Relaxed structures: I41md NbAs(001) on R3m Sb2TeSe2(0001)

6 cells of NbAs(001) on 5 of Sb2TeSe2(0001), with [100] along [10-10]; the film is strained by +3.1% and −0.7% in the plane and −1.0% along its normal. The learned potential PET-MAD placed the film on the substrate, for up to three pairs of terminations. DFT then relaxed up to 6 Å on each side of the interface, with the rest of the substrate held and the rest of the film rigid, and the same atoms of each slab alone.

The strained slab of I41md NbAs(001) alone (24 As and 24 Nb atoms), relaxed in r2SCAN+rVV10:
48
Lattice="0 7.1247 0 -10.2837 -3.5624 0 0 0 22.4" pbc="T T F"
Nb -7.832 -2.11 6.484
Nb -7.834 1.456 6.487
Nb -4.41 1.452 6.495
Nb -0.974 1.457 6.495
Nb -4.412 5.02 6.496
Nb -0.972 5.014 6.497
As -9.54 -0.328 7.018
As -6.126 -0.326 7.021
As -2.689 -0.327 6.994
As -9.544 3.237 7.019
As -6.122 3.235 7.021
As -2.694 3.236 6.995
Nb -9.529 -2.108 9.037
Nb -6.102 -2.108 9.037
Nb -9.529 1.454 9.036
Nb -6.103 1.454 9.037
Nb -2.674 1.454 9.026
Nb -2.674 5.017 9.026
As -7.817 -0.327 10.015
As -4.387 -0.327 10.013
As -0.963 -0.327 10.013
As -7.817 3.236 10.015
As -4.387 3.236 10.013
As -0.963 3.235 10.013
Nb -9.531 -0.326 11.998
Nb -6.103 -0.326 11.998
Nb -2.675 -0.326 11.998
Nb -9.531 3.236 11.998
Nb -6.103 3.236 11.998
Nb -2.675 3.236 11.998
As -7.816 -2.109 12.94
As -7.816 1.453 12.94
As -4.389 1.453 12.94
As -0.961 1.453 12.94
As -4.389 5.015 12.94
As -0.961 5.015 12.94
Nb -7.819 -0.328 14.918
Nb -4.391 -0.328 14.918
Nb -0.963 -0.328 14.918
Nb -7.819 3.235 14.918
Nb -4.391 3.235 14.918
Nb -0.963 3.235 14.918
As -9.535 -2.111 15.84
As -6.107 -2.111 15.84
As -9.535 1.451 15.84
As -6.107 1.451 15.84
As -2.679 1.451 15.84
As -2.679 5.014 15.84
